Relaxed crystal structures

LiRuAs (P4/nmm), relaxed in r2SCAN:
{"group": "P4/nmm", "origin": 2, "cell": {"a": 4.031, "c": 6.056}, "sites": [["Li", "2c", 0.25, 0.25, 0.3328], ["Ru", "2a", 0.75, 0.25, 0], ["As", "2c", 0.25, 0.25, 0.7743]]}

LiBeSi (P4/nmm), relaxed in r2SCAN:
{"group": "P4/nmm", "origin": 2, "cell": {"a": 3.457, "c": 6.81}, "sites": [["Li", "2c", 0.25, 0.25, 0.371], ["Be", "2a", 0.75, 0.25, 0], ["Si", "2c", 0.25, 0.25, 0.7751]]}

LiRuSi (P4/nmm), relaxed in r2SCAN:
{"group": "P4/nmm", "origin": 2, "cell": {"a": 4.205, "c": 5.768}, "sites": [["Li", "2c", 0.25, 0.25, 0.3242], ["Ru", "2a", 0.75, 0.25, 0], ["Si", "2c", 0.25, 0.25, 0.8286]]}

LiCoSi (P4/nmm), relaxed in r2SCAN:
{"group": "P4/nmm", "origin": 2, "cell": {"a": 3.745, "c": 6.002}, "sites": [["Li", "2c", 0.25, 0.25, 0.3326], ["Co", "2a", 0.75, 0.25, 0], ["Si", "2c", 0.25, 0.25, 0.801]]}

LiZrSi (P4/nmm), relaxed in r2SCAN:
{"group": "P4/nmm", "origin": 2, "cell": {"a": 3.761, "c": 7.284}, "sites": [["Zr", "2c", 0.25, 0.25, 0.3634], ["Li", "2a", 0.75, 0.25, 0], ["Si", "2c", 0.25, 0.25, 0.7413]]}

LiScSi (P4/nmm), relaxed in r2SCAN:
{"group": "P4/nmm", "origin": 2, "cell": {"a": 3.895, "c": 6.965}, "sites": [["Sc", "2c", 0.25, 0.25, 0.3445], ["Li", "2a", 0.75, 0.25, 0], ["Si", "2c", 0.25, 0.25, 0.7415]]}

LiPdBe (P4/nmm), relaxed in PBEsol:
{"group": "P4/nmm", "origin": 2, "cell": {"a": 3.532, "c": 6.125}, "sites": [["Li", "2c", 0.25, 0.25, 0.3342], ["Be", "2a", 0.75, 0.25, 0], ["Pd", "2c", 0.25, 0.25, 0.7622]]}

LiAl2 (P4/nmm), relaxed in PBEsol:
{"group": "P4/nmm", "origin": 2, "cell": {"a": 3.973, "c": 6.793}, "sites": [["Li", "2c", 0.25, 0.25, 0.3172], ["Al", "2a", 0.75, 0.25, 0], ["Al", "2c", 0.25, 0.25, 0.7203]]}

LiTiSi (P4/nmm), relaxed in r2SCAN:
{"group": "P4/nmm", "origin": 2, "cell": {"a": 3.528, "c": 7.169}, "sites": [["Ti", "2c", 0.25, 0.25, 0.3755], ["Li", "2a", 0.75, 0.25, 0], ["Si", "2c", 0.25, 0.25, 0.7322]]}
